Relaxed structures: Im-3m V(100) on Pm-3m NbO(100)

2 cells of V(100) on 1 of NbO(100), with [011] along [010]; the film is strained by −0.1% and −0.1% in the plane and +0.2% along its normal. The learned potential PET-MAD placed the film on the substrate, for up to three pairs of terminations. DFT then relaxed up to 6 Å on each side of the interface, with the rest of the substrate held and the rest of the film rigid, and the same atoms of each slab alone.

The interface (Nb9O9V16), relaxed in r2SCAN+rVV10:
34
Lattice="4.2084 0 0 0 4.2084 0 0 0 35.84" pbc="T T F"
O 2.096 0.006 6.622
O 4.202 2.11 6.623
Nb 2.103 2.116 6.752
Nb 4.204 2.11 8.644
Nb 2.101 4.202 8.645
O 4.204 0.006 8.813
O 2.093 0.007 10.838
O 4.203 2.107 10.838
Nb 2.101 2.11 10.91
Nb 2.099 0.002 12.942
Nb 4.204 2.109 12.942
O 4.203 0.005 12.974
O 2.1 0.005 15.014
Nb 2.099 2.11 15.046
O 4.204 2.108 15.014
O 4.204 0.005 16.956
Nb 2.1 0.005 17.194
Nb 4.204 2.109 17.194
V 2.1 2.11 18.9
V 4.204 0.006 19.038
V 2.1 0.006 20.368
V 4.204 2.11 20.368
V 4.204 0.006 21.901
V 2.1 2.111 21.904
V 2.101 0.007 23.398
V 4.205 2.111 23.398
V 4.205 0.006 24.846
V 2.101 2.11 24.846
V 2.1 0.005 26.373
V 4.204 2.109 26.373
V 4.203 0.001 27.872
V 2.099 2.105 27.872
V 4.2 2.103 29.212
V 2.096 4.207 29.212

The strained slab of Im-3m V(100) alone (V16), relaxed in r2SCAN+rVV10:
16
Lattice="4.2084 0 0 0 4.2084 0 0 0 24" pbc="T T F"
V 4.19 0.003 6.971
V 2.086 2.107 6.971
V 2.088 0.006 8.264
V 4.193 2.111 8.264
V 4.194 0.009 9.757
V 2.09 2.113 9.757
V 2.092 0.011 11.287
V 4.197 2.115 11.287
V 4.197 0.012 12.722
V 2.093 2.116 12.722
V 2.092 0.011 14.249
V 4.197 2.115 14.249
V 4.196 0.007 15.748
V 2.091 2.111 15.748
V 2.089 0.004 17.088
V 4.193 2.108 17.088
